Relaxed point defects in Mg4Se3S (R3m)

Each is one defect in a periodic cell, named by the atoms that it adds and removes. Nearby atoms may have rearranged, and its site needn't be the most stable one. Unless it was free, the lattice is the bulk crystal's, which may come from another functional.

In in place of one Mg atom (InMg63S16Se48, charge +1), relaxed in r2SCAN+rVV10:
128
Lattice="-16.5603 0 0 -8.2802 -14.3417 0 -8.2802 4.7806 13.5403" pbc="T T T"
Mg -20.704 -14.331 0.024
Mg -16.561 -14.331 0.024
Mg -12.417 -14.331 0.024
Mg -22.772 -10.752 0.025
Mg -10.35 -10.752 0.025
Mg -18.632 -10.747 0.037
Mg -14.49 -10.747 0.037
Mg -20.698 -7.162 0.026
Mg -16.561 -7.158 0.039
Mg -12.423 -7.162 0.025
Mg -8.28 -7.171 0.021
Mg -18.627 -3.572 0.025
Mg -14.493 -3.572 0.025
Mg -10.356 -3.573 0.019
Mg -6.203 -3.573 0.02
Mg -16.561 0.009 0.023
S -22.771 -13.139 0.748
S -18.63 -13.139 0.748
S -14.491 -13.139 0.747
S -10.35 -13.139 0.748
S -20.703 -9.552 0.749
S -12.419 -9.551 0.748
S -8.281 -9.556 0.747
S -14.489 -5.964 0.749
S -16.56 -2.381 0.749
S -12.42 -2.38 0.746
S -4.139 -2.38 0.746
S -16.561 -9.55 0.75
S -18.632 -5.964 0.75
S -10.346 -5.965 0.751
S -6.215 -5.965 0.752
S -8.28 -2.387 0.751
Mg -22.77 -13.138 3.188
Mg -18.631 -13.124 3.189
Mg -14.49 -13.124 3.188
Mg -10.351 -13.138 3.188
Mg -20.692 -9.559 3.19
Mg -12.432 -9.559 3.189
Mg -8.281 -9.573 3.183
Mg -16.562 -9.548 3.196
Mg -18.621 -5.968 3.192
Mg -14.501 -5.968 3.19
Mg -10.399 -5.997 3.179
Mg -6.162 -5.997 3.181
Mg -16.559 -2.38 3.188
Mg -12.432 -2.373 3.182
Mg -4.126 -2.373 3.182
Mg -8.28 -2.325 3.179
Se -24.841 -11.95 4.084
Se -20.703 -11.944 4.088
Se -16.56 -11.941 4.086
Se -12.419 -11.944 4.087
Se -22.777 -8.365 4.082
Se -18.634 -8.354 4.088
Se -14.489 -8.354 4.088
Se -10.347 -8.365 4.081
Se -20.7 -4.765 4.083
Se -16.561 -4.767 4.089
Se -12.421 -4.765 4.081
Se -8.28 -4.77 4.058
Se -18.627 -1.185 4.083
Se -14.492 -1.185 4.083
Se -10.356 -1.185 4.08
Se -6.203 -1.185 4.079
Mg -24.842 -11.945 6.644
Mg -16.56 -11.92 6.649
Mg -22.721 -8.384 6.629
Mg -10.406 -8.382 6.629
Mg -20.651 -4.796 6.63
Mg -12.474 -4.795 6.628
Mg -18.624 -1.179 6.643
Mg -14.495 -1.178 6.643
Mg -10.346 -1.115 6.627
Mg -6.209 -1.115 6.626
Mg -20.699 -11.938 6.651
Mg -12.422 -11.936 6.65
Mg -18.624 -8.358 6.652
Mg -14.502 -8.357 6.651
Mg -16.562 -4.77 6.652
In -8.28 -4.768 6.66
Se -26.905 -10.744 7.544
Se -22.776 -10.746 7.545
Se -18.634 -10.744 7.544
Se -14.487 -10.743 7.544
Se -20.703 -7.158 7.549
Se -16.563 -7.156 7.544
Se -12.424 -7.156 7.548
Se -18.633 -3.568 7.545
Se -14.49 -3.566 7.544
Se -20.694 0.01 7.545
Se -16.56 0.012 7.54
Se -12.423 0.008 7.545
Se -8.278 0.021 7.549
Se -24.843 -7.199 7.555
Se -22.737 -3.546 7.552
Se -10.386 -3.547 7.553
Mg -26.92 -10.745 10.113
Mg -22.762 -10.746 10.113
Mg -18.627 -10.74 10.111
Mg -14.494 -10.74 10.111
Mg -20.686 -7.165 10.12
Mg -16.562 -7.163 10.111
Mg -12.438 -7.164 10.12
Mg -18.623 -3.579 10.113
Mg -14.499 -3.579 10.113
Mg -20.7 0.023 10.113
Mg -16.56 0.012 10.105
Mg -12.419 0.022 10.114
Mg -8.278 0.034 10.121
Mg -24.841 -7.154 10.176
Mg -26.911 -3.568 10.175
Mg -22.771 -3.567 10.175
Se -24.841 -9.554 10.992
Se -28.983 -9.548 10.999
Se -20.699 -9.549 10.999
Se -16.561 -9.549 10.999
Se -26.921 -5.964 11
Se -22.763 -5.963 10.999
Se -18.627 -5.963 11
Se -14.496 -5.963 11.001
Se -24.841 -2.365 11.001
Se -20.693 -2.373 10.993
Se -16.561 -2.377 10.999
Se -12.429 -2.374 10.994
Se -22.766 1.212 11
Se -18.627 1.208 10.997
Se -14.492 1.207 10.997
Se -10.352 1.212 11

In in place of one Mg atom (InMg63S16Se48, charge -1), relaxed in r2SCAN+rVV10:
128
Lattice="-16.5603 0 0 -8.2802 -14.3417 0 -8.2802 4.7806 13.5403" pbc="T T T"
Mg -18.617 -10.788 0.039
Mg -14.497 -10.783 0.033
Mg -22.767 -10.743 0.014
Mg -10.352 -10.745 0.015
Mg -20.677 -7.186 0.031
Mg -16.56 -7.182 0.049
Mg -12.447 -7.18 0.028
Mg -8.284 -7.141 0.021
Mg -18.64 -3.595 0.028
Mg -14.497 -3.589 0.029
Mg -10.35 -3.576 0.007
Mg -6.228 -3.584 0.005
Mg -16.565 0.005 0.023
Mg -12.422 -0.005 0.022
Mg -4.145 -0.01 0.022
S -22.774 -13.139 0.741
S -10.356 -13.141 0.741
S -8.28 -9.547 0.733
S -10.401 -5.982 0.668
S -6.165 -5.989 0.668
S -16.571 -2.388 0.748
S -12.431 -2.394 0.749
S -8.287 -2.355 0.709
S -4.147 -2.401 0.745
S -18.631 -13.17 0.762
S -14.493 -13.165 0.756
S -20.683 -9.58 0.754
S -16.557 -9.579 0.767
S -12.432 -9.575 0.751
S -18.62 -5.983 0.766
S -14.504 -5.977 0.766
Mg -10.422 -6.053 3.102
Mg -6.143 -6.062 3.102
Mg -22.775 -13.151 3.187
Mg -18.628 -13.203 3.21
Mg -14.496 -13.196 3.202
Mg -10.358 -13.152 3.188
Mg -20.687 -9.598 3.199
Mg -16.556 -9.598 3.208
Mg -12.429 -9.591 3.195
Mg -8.279 -9.549 3.179
Mg -18.629 -5.998 3.205
Mg -14.495 -5.989 3.205
Mg -8.286 -2.465 3.185
Mg -16.576 -2.392 3.196
Mg -12.433 -2.414 3.197
Mg -4.148 -2.422 3.192
Se -8.28 -4.954 3.673
Se -20.693 -11.982 4.087
Se -16.562 -11.989 4.101
Se -12.434 -11.974 4.085
Se -24.847 -11.949 4.069
Se -22.748 -8.409 4.082
Se -18.621 -8.393 4.089
Se -14.494 -8.384 4.087
Se -10.368 -8.401 4.079
Se -20.7 -4.813 4.093
Se -16.565 -4.789 4.074
Se -12.426 -4.806 4.098
Se -18.646 -1.2 4.083
Se -14.503 -1.201 4.08
Se -10.365 -1.244 4.097
Se -6.209 -1.238 4.089
In -8.285 -3.769 6.283
Mg -24.851 -11.877 6.642
Mg -10.249 -8.193 6.649
Mg -16.567 -4.774 6.637
Mg -20.739 -11.894 6.657
Mg -12.394 -11.88 6.653
Mg -18.623 -8.386 6.656
Mg -14.491 -8.375 6.654
Mg -22.865 -8.203 6.653
Mg -20.603 -4.811 6.666
Mg -12.531 -4.798 6.673
Mg -10.37 -1.259 6.691
Mg -6.222 -1.257 6.682
Mg -18.657 -1.15 6.657
Mg -14.509 -1.145 6.653
Mg -8.283 2.353 6.672
Se -24.836 -6.786 7.399
Se -18.627 -10.769 7.549
Se -14.507 -10.758 7.548
Se -26.896 -10.629 7.51
Se -22.797 -10.638 7.51
Se -20.682 -7.196 7.543
Se -16.561 -7.167 7.531
Se -12.432 -7.187 7.54
Se -18.573 -3.544 7.533
Se -14.566 -3.534 7.534
Se -20.722 0.074 7.522
Se -16.582 0.068 7.523
Se -12.436 0.058 7.525
Se -8.293 -0.024 7.575
Se -22.431 -3.534 7.76
Se -10.694 -3.537 7.768
Mg -24.836 -7.061 9.941
Mg -26.901 -10.69 10.078
Mg -22.793 -10.699 10.077
Mg -18.637 -10.745 10.115
Mg -14.499 -10.737 10.114
Mg -20.699 -7.146 10.104
Mg -16.559 -7.139 10.098
Mg -12.416 -7.137 10.101
Mg -18.644 -3.543 10.096
Mg -14.495 -3.541 10.097
Mg -20.709 0.044 10.087
Mg -16.579 0.044 10.093
Mg -12.443 0.032 10.091
Mg -8.293 -0.003 10.129
Mg -26.962 -3.577 10.24
Mg -22.724 -3.574 10.231
Se -24.843 -9.453 10.933
Se -28.991 -9.535 10.997
Se -20.704 -9.544 10.997
Se -16.569 -9.533 10.997
Se -26.9 -5.991 11.028
Se -22.772 -5.989 11.023
Se -18.629 -5.942 10.989
Se -14.491 -5.941 10.989
Se -24.843 -2.391 11.035
Se -20.671 -2.321 11.042
Se -16.57 -2.348 10.987
Se -12.462 -2.332 11.046
Se -22.787 1.215 11.005
Se -10.363 1.206 11.006
Se -18.642 1.26 10.974
Se -14.509 1.251 10.973
Mg -24.843 -9.547 13.507

In in place of one Mg atom (InMg27S7Se21, charge +1), loosely relaxed in HSE06:
56
Lattice="-10.3502 -3.5854 0 -8.2802 7.1708 0 -2.07 -1.1951 -13.5403" pbc="T T T"
Mg -14.493 -1.21 -13.522
Mg -10.351 -1.209 -13.52
Mg -6.217 -1.203 -13.511
Mg -16.559 2.376 -13.514
Mg -12.418 2.373 -13.512
Mg -8.282 2.379 -13.514
Mg -10.347 5.965 -13.516
S -10.346 -3.598 -12.801
S -16.559 -0.012 -12.799
S -12.422 -0.016 -12.803
S -8.285 -0.01 -12.796
S -4.141 -0.017 -12.792
S -14.484 3.577 -12.794
S -10.355 3.578 -12.789
Mg -10.346 -3.598 -10.369
Mg -16.561 -0.012 -10.367
Mg -12.421 -0.017 -10.371
Mg -8.287 -0.011 -10.364
Mg -4.142 0.039 -10.366
Mg -14.53 3.548 -10.366
Mg -10.309 3.553 -10.363
Se -12.412 -2.403 -9.462
Se -8.279 -2.396 -9.46
Se -14.486 1.179 -9.459
Se -10.358 1.183 -9.458
Se -6.217 1.187 -9.457
Se -12.42 4.774 -9.463
Se -8.275 4.776 -9.454
Mg -8.318 -2.407 -6.917
Mg -12.421 -2.326 -6.92
Mg -14.542 1.192 -6.914
Mg -10.309 1.183 -6.914
Mg -6.201 1.251 -6.912
In -12.426 4.799 -6.88
Mg -8.248 4.762 -6.908
Se -14.484 -1.178 -5.992
Se -10.345 -1.185 -5.991
Se -6.228 -1.174 -5.995
Se -16.569 2.405 -5.987
Se -12.424 2.384 -5.995
Se -8.28 2.396 -5.99
Se -10.33 6.008 -5.991
Mg -10.349 -1.191 -3.418
Mg -6.208 -1.191 -3.375
Mg -16.567 2.391 -3.413
Mg -12.42 2.399 -3.371
Mg -8.272 2.394 -3.416
Mg -4.148 2.406 -3.418
Mg -10.356 5.982 -3.369
Se -12.419 0.003 -2.551
Se -10.351 -3.578 -2.545
Se -8.28 0.006 -2.549
Se -4.142 0.014 -2.543
Se -14.493 3.59 -2.545
Se -10.344 3.59 -2.544
Se -6.212 3.594 -2.538

In in place of one Mg atom (InMg27S7Se21, charge -1), relaxed in HSE06:
56
Lattice="-10.3502 -3.5854 0 -8.2802 7.1708 0 -2.07 -1.1951 -13.5403" pbc="T T T"
Mg -6.198 -1.228 -13.499
Mg -12.429 2.364 -13.492
Mg -10.341 5.958 -13.464
Mg -10.372 -1.218 -13.439
S -14.554 3.526 -12.866
S -10.289 3.522 -12.889
S -16.561 -0.063 -12.786
S -8.272 -0.048 -12.762
S -4.138 0.009 -12.814
S -10.339 -3.62 -12.745
S -12.44 -0.02 -12.748
Mg -10.279 3.445 -10.453
Mg -14.562 3.452 -10.426
Mg -10.342 -3.661 -10.306
Mg -16.565 -0.109 -10.334
Mg -12.433 -0.072 -10.311
Mg -8.273 -0.093 -10.314
Mg -4.14 -0.108 -10.343
Se -12.414 4.573 -9.889
Se -10.34 1.109 -9.454
Se -12.415 -2.472 -9.449
Se -8.277 -2.473 -9.408
Se -14.513 1.106 -9.446
Se -6.213 1.1 -9.431
Se -8.278 4.691 -9.449
In -4.145 -1.484 -7.195
Mg -12.474 -2.471 -6.858
Mg -14.356 1.297 -6.876
Mg -10.42 1.335 -6.88
Mg -8.154 4.722 -6.869
Mg -8.45 -2.383 -6.825
Mg -6.187 1.107 -6.836
Se -12.404 2.738 -6.131
Se -14.487 -1.144 -6.024
Se -10.49 -1.078 -6.02
Se -16.479 2.388 -6.009
Se -8.259 2.364 -5.994
Se -9.958 6.039 -5.766
Se -6.581 -1.144 -5.74
Mg -12.423 2.487 -3.58
Mg -10.351 -1.15 -3.46
Mg -16.586 2.405 -3.459
Mg -4.111 2.403 -3.472
Mg -8.288 2.402 -3.437
Mg -6.277 -1.178 -3.27
Mg -10.283 5.995 -3.295
Se -12.423 0.086 -2.602
Se -6.193 3.582 -2.586
Se -10.296 -3.508 -2.469
Se -4.133 0.021 -2.526
Se -14.505 3.558 -2.538
Se -10.356 3.579 -2.514
Se -8.335 0.054 -2.434
Mg -12.411 -0.007 -0.028
Mg -14.53 3.508 0
Mg -6.174 3.512 -0.032

In in place of one Mg atom (InMg27S7Se21, atomic moments summing to 0.7 μB), relaxed in HSE06:
56
Lattice="-10.3502 -3.5854 0 -8.2802 7.1708 0 -2.07 -1.1951 -13.5403" pbc="T T T"
Mg -14.488 -1.188 -13.522
Mg -10.36 -1.194 -13.482
Mg -6.207 -1.205 -13.512
Mg -16.586 2.37 -13.526
Mg -12.418 2.387 -13.507
Mg -10.342 5.971 -13.496
S -10.35 -3.586 -12.774
S -16.562 -0.012 -12.792
S -12.427 0.003 -12.777
S -8.273 -0.013 -12.785
S -4.138 0.015 -12.83
S -14.518 3.563 -12.844
S -10.315 3.561 -12.847
Mg -16.561 -0.018 -10.351
Mg -4.141 0.016 -10.398
Mg -14.53 3.545 -10.411
Mg -10.305 3.543 -10.415
Mg -10.35 -3.596 -10.338
Mg -12.42 -0.008 -10.341
Mg -8.275 -0.019 -10.346
Se -12.415 4.747 -9.706
Se -12.425 -2.402 -9.452
Se -14.492 1.183 -9.453
Se -10.342 1.183 -9.452
Se -8.279 4.768 -9.454
Se -8.273 -2.406 -9.443
Se -6.206 1.178 -9.447
Mg -12.416 -2.361 -6.889
Mg -8.334 -2.407 -6.878
Mg -14.477 1.162 -6.892
Mg -10.329 1.198 -6.889
Mg -6.25 1.221 -6.883
Mg -8.23 4.798 -6.89
In -12.431 4.87 -6.929
Se -14.503 -1.223 -6.003
Se -10.367 -1.173 -5.988
Se -12.414 2.321 -5.963
Se -16.509 2.384 -5.997
Se -8.298 2.432 -5.99
Se -6.386 -1.11 -5.889
Se -10.194 6.062 -5.902
Mg -10.347 -1.19 -3.424
Mg -16.559 2.384 -3.435
Mg -12.419 2.382 -3.401
Mg -8.285 2.398 -3.425
Mg -4.133 2.382 -3.439
Mg -10.319 5.992 -3.355
Mg -6.247 -1.178 -3.345
Se -6.199 3.578 -2.564
Se -10.314 -3.568 -2.51
Se -12.421 -0.008 -2.537
Se -8.311 0.03 -2.493
Se -4.14 0.001 -2.535
Se -14.495 3.581 -2.542
Se -10.351 3.588 -2.53
Mg -6.188 3.557 -0.004
